Relaxed structures from a DFT study of Ta on Ir's site at the intrinsic stacking fault on (111) in Ir (Fm-3m)

They can include metastable forms and reference structures, such as a clean host or a free molecule. Learned potentials proposed many of the starting structures, and made any amorphous part.

A guest at one site (Ir131Ta), relaxed in r2SCAN:
132
Lattice="8.1569 -4.7094 0 0 9.4187 0 0 0 24.4309" pbc="T T T"
Ir 5.437 -3.139 2.211
Ir 1.359 -0.784 2.214
Ir 4.082 -0.787 2.216
Ir 6.797 -0.785 2.211
Ir 0.001 1.569 2.214
Ir 2.718 1.569 2.214
Ir 5.438 1.57 2.211
Ir 1.359 3.928 2.216
Ir 4.079 3.925 2.211
Ir 6.794 3.923 2.216
Ir 0 6.278 2.211
Ir 2.719 6.278 2.211
Ir 6.799 -3.925 4.43
Ir 2.718 -1.568 4.43
Ir 5.437 -1.569 4.433
Ir 1.359 0.785 4.44
Ir 4.076 0.785 4.43
Ir 6.797 0.785 4.432
Ir 0.001 3.138 4.43
Ir 2.718 3.138 4.43
Ir 5.439 3.14 4.433
Ir 1.359 5.493 4.433
Ir 4.078 5.494 4.432
Ir 0.001 7.851 4.43
Ir 6.78 -2.345 6.629
Ir 4.096 2.365 6.629
Ir 1.359 7.044 6.629
Ir 0.002 0.001 6.664
Ir 2.717 0.001 6.664
Ir 5.435 0.003 6.659
Ir 8.156 -0.004 6.659
Ir 1.359 2.352 6.664
Ir 6.802 2.356 6.659
Ir 2.72 4.705 6.659
Ir 5.441 4.712 6.659
Ir 4.074 7.065 6.659
Ir 5.44 -3.137 8.87
Ir 1.359 -0.778 8.889
Ir 4.076 -0.783 8.875
Ir 6.796 -0.788 8.87
Ir 0.006 1.566 8.889
Ir 2.713 1.566 8.889
Ir 5.436 1.573 8.87
Ir 1.359 3.921 8.875
Ir 4.08 3.921 8.87
Ir 6.8 3.926 8.875
Ir 0.003 6.279 8.87
Ir 2.715 6.279 8.87
Ir 2.724 -1.572 11.088
Ir 5.438 -1.57 11.087
Ta 1.359 0.785 11.132
Ir 4.083 0.781 11.088
Ir 6.797 0.785 11.088
Ir 0.001 3.145 11.088
Ir 2.718 3.145 11.088
Ir 5.437 3.139 11.087
Ir 8.152 3.137 11.088
Ir 1.359 5.495 11.087
Ir 4.078 5.494 11.088
Ir 6.793 5.491 11.088
Ir 8.131 -3.125 13.319
Ir 4.078 -0.785 13.339
Ir 6.799 -0.781 13.335
Ir 2.744 1.584 13.319
Ir 5.441 1.566 13.335
Ir 8.153 1.569 13.335
Ir 1.359 3.924 13.339
Ir 4.077 3.928 13.335
Ir 6.797 3.924 13.339
Ir 2.723 6.279 13.335
Ir 5.435 6.276 13.335
Ir 1.359 8.604 13.319
Ir 1.359 0.785 15.541
Ir 2.725 -1.566 15.553
Ir 5.441 -1.572 15.552
Ir 4.078 0.778 15.553
Ir 6.797 0.785 15.551
Ir 0.006 3.143 15.553
Ir 2.713 3.143 15.553
Ir 5.434 3.138 15.552
Ir 8.151 3.143 15.553
Ir 1.359 5.498 15.552
Ir 4.078 5.494 15.551
Ir 6.798 5.488 15.553
Ir 4.08 -2.355 17.767
Ir 6.798 -2.355 17.765
Ir 0.001 0.001 17.76
Ir 2.718 0.001 17.76
Ir 5.439 -0.001 17.767
Ir 1.359 2.354 17.76
Ir 4.078 2.354 17.765
Ir 6.796 2.354 17.767
Ir 0 4.711 17.767
Ir 2.719 4.711 17.767
Ir 5.437 4.708 17.767
Ir 1.359 7.065 17.765
Ir 5.437 -3.139 19.987
Ir 1.359 -0.784 19.988
Ir 4.078 -0.785 19.988
Ir 6.796 -0.785 19.987
Ir 0.001 1.569 19.988
Ir 2.718 1.569 19.988
Ir 5.438 1.571 19.987
Ir 1.359 3.924 19.988
Ir 4.079 3.925 19.987
Ir 6.798 3.925 19.988
Ir 0 6.278 19.987
Ir 2.719 6.278 19.987
Ir 6.798 -3.924 22.206
Ir 2.719 -1.57 22.206
Ir 5.437 -1.57 22.207
Ir 1.359 0.785 22.204
Ir 4.078 0.785 22.206
Ir 6.797 0.785 22.206
Ir 0 3.139 22.206
Ir 2.719 3.139 22.206
Ir 5.438 3.14 22.207
Ir 1.359 5.494 22.207
Ir 4.078 5.494 22.206
Ir 0 7.849 22.206
Ir 4.078 -2.355 24.425
Ir 6.798 -2.355 24.425
Ir 0.001 0.001 24.425
Ir 2.717 0.001 24.425
Ir 5.438 0 24.425
Ir 1.359 2.353 24.425
Ir 4.078 2.355 24.425
Ir 6.797 2.355 24.425
Ir 0 4.709 24.425
Ir 2.719 4.709 24.425
Ir 5.438 4.709 24.425
Ir 1.359 7.064 24.425

A guest at one site (Ir131Ta), relaxed in r2SCAN:
132
Lattice="8.1569 -4.7094 0 0 9.4187 0 0 0 24.4309" pbc="T T T"
Ir 5.438 -3.14 2.213
Ir 1.36 -0.784 2.209
Ir 4.078 -0.784 2.209
Ir 6.797 -0.785 2.213
Ir 0 1.57 2.209
Ir 2.719 1.57 2.218
Ir 5.438 1.57 2.209
Ir 1.36 3.924 2.209
Ir 4.078 3.924 2.209
Ir 6.797 3.924 2.213
Ir 0 6.279 2.213
Ir 2.719 6.279 2.213
Ir 6.801 -3.922 4.434
Ir 5.434 -1.568 4.434
Ir 8.144 -1.562 4.408
Ir 1.362 0.786 4.434
Ir 4.076 0.786 4.434
Ir 6.794 0.788 4.434
Ir 2.719 3.137 4.434
Ir 5.451 3.147 4.408
Ir 1.359 5.49 4.434
Ir 4.079 5.49 4.434
Ir 2.719 7.834 4.408
Ir 0.004 7.85 4.434
Ir 6.796 -2.352 6.658
Ir 0 0 6.66
Ir 2.719 0 6.656
Ir 5.438 0 6.66
Ir 8.154 0 6.658
Ir 1.359 2.355 6.656
Ir 4.078 2.355 6.656
Ir 6.799 2.357 6.658
Ir 2.719 4.71 6.66
Ir 5.441 4.71 6.658
Ir 1.361 7.061 6.658
Ir 4.077 7.061 6.658
Ir 5.438 -3.14 8.874
Ir 1.366 -0.777 8.875
Ir 4.071 -0.777 8.875
Ir 6.798 -0.785 8.873
Ir 0.011 1.572 8.875
Ta 2.719 1.57 8.909
Ir 5.427 1.572 8.875
Ir 1.363 3.914 8.875
Ir 4.075 3.914 8.875
Ir 6.797 3.924 8.873
Ir 0 6.279 8.874
Ir 2.719 6.28 8.873
Ir 2.719 -1.568 11.093
Ir 5.439 -1.573 11.086
Ir 1.339 0.773 11.093
Ir 4.098 0.773 11.093
Ir 6.8 0.785 11.086
Ir 0.002 3.139 11.093
Ir 5.436 3.139 11.093
Ir 8.156 3.137 11.086
Ir 2.719 3.163 11.093
Ir 1.357 5.497 11.086
Ir 4.08 5.497 11.086
Ir 6.794 5.495 11.086
Ir 5.438 -3.14 13.335
Ir 8.151 -3.135 13.342
Ir 4.077 -0.792 13.342
Ir 6.796 -0.784 13.338
Ir 2.719 1.57 13.326
Ir 5.444 1.574 13.342
Ir 1.353 3.927 13.342
Ir 4.085 3.927 13.342
Ir 6.799 3.925 13.338
Ir 0 6.279 13.335
Ir 2.719 6.277 13.338
Ir 1.36 8.627 13.342
Ir 6.799 -3.923 15.548
Ir 5.436 -1.569 15.548
Ir 1.362 0.786 15.546
Ir 4.076 0.786 15.546
Ir 6.796 0.786 15.548
Ir 2.719 3.137 15.546
Ir 1.359 5.492 15.548
Ir 4.079 5.492 15.548
Ir 0.002 7.85 15.548
Ir 8.156 -1.569 15.559
Ir 5.439 3.14 15.559
Ir 2.719 7.848 15.559
Ir 4.079 -2.354 17.764
Ir 6.797 -2.355 17.764
Ir 0 0 17.762
Ir 2.719 0.001 17.764
Ir 5.438 0 17.762
Ir 1.361 2.354 17.764
Ir 4.077 2.354 17.764
Ir 6.797 2.354 17.764
Ir 0 4.71 17.764
Ir 2.719 4.709 17.762
Ir 5.437 4.71 17.764
Ir 1.359 7.064 17.764
Ir 5.438 -3.14 19.985
Ir 1.36 -0.785 19.987
Ir 4.078 -0.785 19.987
Ir 6.797 -0.785 19.987
Ir 0 1.57 19.987
Ir 2.719 1.57 19.986
Ir 5.438 1.57 19.987
Ir 1.359 3.924 19.987
Ir 4.078 3.924 19.987
Ir 6.798 3.925 19.987
Ir 0 6.279 19.985
Ir 2.719 6.279 19.987
Ir 6.798 -3.924 22.206
Ir 2.719 -1.57 22.205
Ir 5.438 -1.57 22.206
Ir 1.36 0.785 22.203
Ir 4.078 0.785 22.203
Ir 6.797 0.785 22.206
Ir 0 3.14 22.205
Ir 2.719 3.139 22.203
Ir 5.438 3.14 22.205
Ir 1.36 5.494 22.206
Ir 4.078 5.494 22.206
Ir 0 7.849 22.206
Ir 4.078 -2.355 24.422
Ir 6.797 -2.354 24.422
Ir 2.719 0.001 24.424
Ir 5.439 -0.001 24.427
Ir 1.36 2.354 24.424
Ir 4.078 2.354 24.424
Ir 6.798 2.355 24.422
Ir -0.001 4.71 24.422
Ir 2.719 4.711 24.427
Ir 5.439 4.71 24.422
Ir 8.156 4.709 24.427
Ir 1.36 7.063 24.422

A guest at one site (Ir131Ta), relaxed in r2SCAN:
132
Lattice="8.1569 -4.7094 0 0 9.4187 0 0 0 24.4309" pbc="T T T"
Ir 5.423 -3.131 2.186
Ir 1.358 -0.784 2.213
Ir 4.075 -0.782 2.214
Ir 6.796 -0.789 2.214
Ir 0 1.568 2.213
Ir 2.734 1.578 2.186
Ir 5.442 1.571 2.214
Ir 1.361 3.92 2.214
Ir 4.082 3.928 2.214
Ir 6.799 3.925 2.213
Ir 0 6.262 2.186
Ir 2.714 6.28 2.214
Ir 6.797 -3.925 4.431
Ir 2.721 -1.571 4.434
Ir 5.435 -1.571 4.433
Ir 1.359 0.785 4.431
Ir 4.079 0.788 4.433
Ir 6.8 0.783 4.433
Ir 0 3.142 4.434
Ir 2.722 3.139 4.433
Ir 5.436 3.139 4.434
Ir 1.357 5.492 4.433
Ir 4.078 5.497 4.433
Ir 0 7.849 4.431
Ir 4.078 -2.354 6.659
Ir 6.8 -2.361 6.659
Ta 0 0 6.652
Ir 2.712 0.001 6.659
Ir 5.438 0 6.659
Ir 1.357 2.349 6.659
Ir 4.079 2.355 6.659
Ir 6.801 2.36 6.659
Ir 0 4.708 6.659
Ir 2.719 4.709 6.659
Ir 5.444 4.71 6.659
Ir 1.355 7.069 6.659
Ir 5.437 -3.139 8.873
Ir 1.354 -0.782 8.876
Ir 4.078 -0.787 8.875
Ir 6.8 -0.784 8.875
Ir 0 1.564 8.876
Ir 2.72 1.571 8.873
Ir 5.436 1.571 8.875
Ir 1.357 3.926 8.875
Ir 4.079 3.922 8.875
Ir 6.803 3.928 8.876
Ir 0 6.278 8.873
Ir 2.721 6.28 8.875
Ir 6.797 -3.924 11.09
Ir 2.733 -1.578 11.121
Ir 5.442 -1.57 11.088
Ir 1.36 0.785 11.09
Ir 4.076 0.781 11.088
Ir 6.795 0.789 11.088
Ir 2.715 3.139 11.088
Ir 5.424 3.132 11.121
Ir 0 3.156 11.121
Ir 1.361 5.498 11.088
Ir 4.081 5.491 11.088
Ir 0 7.848 11.09
Ir 5.436 -3.138 13.339
Ir 1.361 -0.786 13.334
Ir 4.078 -0.784 13.34
Ir 6.797 -0.785 13.34
Ir 0 1.572 13.334
Ir 2.721 1.571 13.339
Ir 5.438 1.57 13.34
Ir 1.36 3.924 13.34
Ir 4.078 3.925 13.34
Ir 6.796 3.924 13.334
Ir 0 6.277 13.339
Ir 2.719 6.279 13.34
Ir 6.799 -3.925 15.548
Ir 5.439 -1.57 15.55
Ir 1.358 0.784 15.548
Ir 4.078 0.784 15.55
Ir 6.797 0.786 15.55
Ir 2.718 3.139 15.55
Ir 1.36 5.495 15.55
Ir 4.079 5.494 15.55
Ir 0 7.851 15.548
Ir 2.719 -1.57 15.552
Ir 0 3.14 15.552
Ir 5.437 3.139 15.552
Ir 4.078 -2.354 17.764
Ir 6.797 -2.355 17.764
Ir 0 0 17.761
Ir 2.718 0 17.764
Ir 5.438 0 17.762
Ir 1.359 2.354 17.764
Ir 4.079 2.355 17.764
Ir 6.798 2.355 17.764
Ir 0 4.709 17.764
Ir 2.719 4.709 17.762
Ir 5.438 4.71 17.764
Ir 1.359 7.064 17.764
Ir 5.437 -3.139 19.985
Ir 1.359 -0.784 19.984
Ir 4.079 -0.785 19.986
Ir 6.797 -0.785 19.986
Ir 0 1.569 19.984
Ir 2.719 1.57 19.985
Ir 5.438 1.57 19.986
Ir 1.36 3.925 19.986
Ir 4.078 3.924 19.986
Ir 6.798 3.925 19.984
Ir 0 6.279 19.985
Ir 2.719 6.279 19.986
Ir 6.798 -3.925 22.204
Ir 2.72 -1.571 22.207
Ir 5.437 -1.569 22.202
Ir 1.358 0.784 22.204
Ir 4.079 0.786 22.202
Ir 6.798 0.784 22.202
Ir 0 3.141 22.207
Ir 2.72 3.14 22.202
Ir 5.436 3.139 22.207
Ir 1.359 5.493 22.202
Ir 4.077 5.495 22.202
Ir 0 7.85 22.204
Ir 4.077 -2.354 24.423
Ir 6.798 -2.355 24.419
Ir 0 0 24.428
Ir 2.718 0 24.419
Ir 5.438 0 24.423
Ir 1.359 2.354 24.419
Ir 4.079 2.355 24.423
Ir 6.797 2.355 24.419
Ir 0 4.708 24.423
Ir 2.719 4.709 24.423
Ir 5.438 4.709 24.419
Ir 1.359 7.065 24.419

A guest at one site (Ir131Ta), relaxed in r2SCAN:
132
Lattice="8.1569 -4.7094 0 0 9.4187 0 0 0 24.4309" pbc="T T T"
Ir 5.438 -3.14 2.215
Ir 1.363 -0.779 2.215
Ir 4.075 -0.779 2.215
Ir 6.798 -0.785 2.216
Ir 0.007 1.57 2.215
Ta 2.719 1.57 2.216
Ir 5.431 1.57 2.215
Ir 1.363 3.918 2.215
Ir 4.075 3.918 2.215
Ir 6.797 3.924 2.216
Ir 0 6.279 2.215
Ir 2.719 6.279 2.216
Ir 5.441 -1.569 4.437
Ir 8.156 -1.569 4.435
Ir 1.359 0.785 4.437
Ir 4.078 0.785 4.437
Ir 6.799 0.782 4.437
Ir 2.719 3.14 4.437
Ir 5.439 3.14 4.435
Ir 8.154 3.14 4.437
Ir 1.361 5.497 4.437
Ir 4.076 5.497 4.437
Ir 6.796 5.491 4.437
Ir 2.719 7.848 4.435
Ir 6.801 -2.358 6.66
Ir 4.079 -2.35 6.66
Ir 2.719 0.002 6.66
Ir 5.453 -0.009 6.688
Ir 1.361 2.354 6.66
Ir 4.077 2.354 6.66
Ir 6.794 2.352 6.66
Ir 0.005 4.708 6.66
Ir 2.719 4.727 6.688
Ir 5.433 4.708 6.66
Ir 8.142 4.701 6.688
Ir 1.359 7.069 6.66
Ir 5.438 -3.14 8.877
Ir 1.36 -0.785 8.881
Ir 4.078 -0.785 8.881
Ir 6.799 -0.786 8.878
Ir 0.001 1.57 8.881
Ir 2.719 1.57 8.871
Ir 5.437 1.57 8.881
Ir 1.359 3.924 8.881
Ir 4.078 3.924 8.881
Ir 6.796 3.924 8.878
Ir 0 6.279 8.877
Ir 2.719 6.281 8.878
Ir 5.439 -1.57 11.092
Ir 8.156 -1.569 11.087
Ir 1.361 0.786 11.089
Ir 4.077 0.786 11.089
Ir 6.798 0.784 11.092
Ir 2.719 3.138 11.089
Ir 5.439 3.14 11.087
Ir 8.156 3.14 11.092
Ir 1.36 5.495 11.092
Ir 4.078 5.495 11.092
Ir 6.797 5.493 11.092
Ir 2.719 7.847 11.087
Ir 5.438 -3.14 13.333
Ir 1.359 -0.785 13.334
Ir 4.079 -0.785 13.334
Ir 6.797 -0.784 13.336
Ir 0 1.569 13.334
Ir 2.719 1.57 13.331
Ir 5.438 1.569 13.334
Ir 1.36 3.925 13.334
Ir 4.078 3.925 13.334
Ir 6.798 3.925 13.336
Ir 0 6.279 13.333
Ir 2.719 6.278 13.336
Ir 6.797 -3.925 15.547
Ir 2.719 -1.57 15.546
Ir 5.438 -1.57 15.547
Ir 1.36 0.785 15.545
Ir 4.078 0.785 15.545
Ir 6.798 0.785 15.547
Ir 0 3.14 15.546
Ir 2.719 3.139 15.545
Ir 5.438 3.14 15.546
Ir 1.36 5.495 15.547
Ir 4.078 5.495 15.547
Ir 0 7.849 15.547
Ir 6.797 -2.353 17.758
Ir 2.719 0.001 17.76
Ir 5.439 -0.001 17.763
Ir 8.155 0 17.758
Ir 1.36 2.354 17.76
Ir 4.078 2.354 17.76
Ir 6.798 2.356 17.758
Ir 2.719 4.711 17.763
Ir 5.439 4.709 17.758
Ir 8.155 4.708 17.763
Ir 1.36 7.063 17.758
Ir 4.078 7.063 17.758
Ir 5.438 -3.14 19.983
Ir 1.359 -0.785 19.98
Ir 4.079 -0.785 19.98
Ir 6.796 -0.784 19.983
Ir 0 1.57 19.98
Ir 2.719 1.57 19.989
Ir 5.438 1.57 19.98
Ir 1.36 3.924 19.98
Ir 4.078 3.924 19.98
Ir 6.798 3.925 19.983
Ir 0 6.279 19.983
Ir 2.719 6.278 19.983
Ir 6.801 -3.922 22.205
Ir 5.434 -1.568 22.205
Ir 8.142 -1.561 22.177
Ir 1.362 0.786 22.205
Ir 4.076 0.786 22.205
Ir 6.794 0.788 22.205
Ir 2.719 3.137 22.205
Ir 5.453 3.148 22.177
Ir 1.359 5.49 22.205
Ir 4.079 5.49 22.205
Ir 2.719 7.832 22.177
Ir 0.004 7.851 22.205
Ir 6.797 -2.352 24.424
Ir 2.719 0 24.424
Ir 5.439 -0.001 24.426
Ir 8.154 -0.001 24.424
Ir 1.359 2.355 24.424
Ir 4.079 2.355 24.424
Ir 6.798 2.357 24.424
Ir 2.719 4.711 24.426
Ir 5.44 4.708 24.424
Ir 8.156 4.709 24.426
Ir 1.361 7.062 24.424
Ir 4.076 7.062 24.424

A guest at one site (Ir131Ta), relaxed in r2SCAN:
132
Lattice="8.1569 -4.7094 0 0 9.4187 0 0 0 24.4309" pbc="T T T"
Ir 5.437 -3.139 2.215
Ir 1.359 -0.785 2.217
Ir 4.079 -0.788 2.217
Ir 6.8 -0.783 2.217
Ir 0 1.569 2.217
Ir 2.72 1.57 2.215
Ir 5.435 1.571 2.217
Ir 1.357 3.926 2.217
Ir 4.078 3.921 2.217
Ir 6.798 3.925 2.217
Ir 0 6.278 2.215
Ir 2.722 6.28 2.217
Ir 6.799 -3.925 4.436
Ir 5.442 -1.571 4.436
Ir 1.358 0.784 4.436
Ir 4.075 0.782 4.436
Ir 6.796 0.789 4.436
Ir 2.714 3.138 4.436
Ir 1.361 5.499 4.436
Ir 4.082 5.491 4.436
Ir 0 7.851 4.436
Ir 2.734 -1.579 4.464
Ir 5.423 3.131 4.464
Ir 0 3.157 4.464
Ir 4.078 -2.355 6.662
Ir 6.798 -2.355 6.666
Ir 0 0 6.656
Ir 2.719 0 6.666
Ir 5.438 0 6.662
Ir 1.359 2.354 6.666
Ir 4.079 2.355 6.662
Ir 6.797 2.355 6.666
Ir 0 4.709 6.662
Ir 2.719 4.709 6.662
Ir 5.438 4.709 6.666
Ir 1.359 7.064 6.666
Ir 5.436 -3.139 8.873
Ir 1.359 -0.784 8.876
Ir 4.079 -0.786 8.878
Ir 6.798 -0.784 8.878
Ir 0 1.569 8.876
Ir 2.721 1.571 8.873
Ir 5.437 1.569 8.878
Ir 1.359 3.926 8.878
Ir 4.078 3.924 8.878
Ir 6.798 3.925 8.876
Ir 0 6.277 8.873
Ir 2.72 6.279 8.878
Ir 6.798 -3.925 11.089
Ir 2.718 -1.569 11.089
Ir 5.438 -1.57 11.088
Ir 1.359 0.784 11.089
Ir 4.078 0.785 11.088
Ir 6.798 0.785 11.088
Ir 0 3.138 11.089
Ir 2.719 3.139 11.088
Ir 5.439 3.14 11.089
Ir 1.359 5.495 11.088
Ir 4.079 5.494 11.088
Ir 0 7.85 11.089
Ir 5.439 -3.14 13.332
Ir 1.359 -0.784 13.332
Ir 4.078 -0.785 13.333
Ir 6.798 -0.785 13.333
Ir 0 1.569 13.332
Ir 2.718 1.569 13.332
Ir 5.438 1.57 13.333
Ir 1.359 3.924 13.333
Ir 4.079 3.924 13.333
Ir 6.798 3.925 13.332
Ir 0 6.28 13.332
Ir 2.719 6.279 13.333
Ir 6.798 -3.925 15.545
Ir 2.721 -1.571 15.548
Ir 5.437 -1.569 15.543
Ir 1.359 0.784 15.545
Ir 4.079 0.786 15.543
Ir 6.798 0.784 15.543
Ir 0 3.142 15.548
Ir 2.72 3.14 15.543
Ir 5.436 3.139 15.548
Ir 1.359 5.493 15.543
Ir 4.078 5.495 15.543
Ir 0 7.85 15.545
Ir 4.079 -2.355 17.759
Ir 6.797 -2.355 17.755
Ir 0 0 17.765
Ir 2.719 0 17.755
Ir 5.438 0 17.759
Ir 1.359 2.354 17.755
Ir 4.078 2.355 17.759
Ir 6.798 2.355 17.755
Ir 0 4.71 17.759
Ir 2.719 4.709 17.759
Ir 5.438 4.709 17.755
Ir 1.359 7.064 17.755
Ir 5.423 -3.131 19.957
Ir 1.358 -0.784 19.985
Ir 4.075 -0.782 19.986
Ir 6.796 -0.789 19.986
Ir 0 1.568 19.985
Ir 2.734 1.579 19.957
Ir 5.442 1.571 19.986
Ir 1.361 3.92 19.986
Ir 4.082 3.928 19.986
Ir 6.799 3.925 19.985
Ir 0 6.261 19.957
Ir 2.714 6.28 19.986
Ir 6.798 -3.925 22.204
Ir 2.72 -1.57 22.206
Ir 5.435 -1.571 22.204
Ir 1.359 0.785 22.204
Ir 4.079 0.788 22.204
Ir 6.8 0.783 22.204
Ir 0 3.141 22.206
Ir 2.722 3.138 22.204
Ir 5.437 3.139 22.206
Ir 1.357 5.492 22.204
Ir 4.078 5.497 22.204
Ir 0 7.85 22.204
Ir 4.078 -2.355 24.426
Ir 6.801 -2.361 24.426
Ta 0 0 24.426
Ir 2.712 0 24.426
Ir 5.438 0 24.426
Ir 1.356 2.349 24.426
Ir 4.078 2.355 24.426
Ir 6.801 2.361 24.426
Ir 0 4.709 24.426
Ir 2.719 4.709 24.426
Ir 5.445 4.709 24.426
Ir 1.356 7.07 24.426
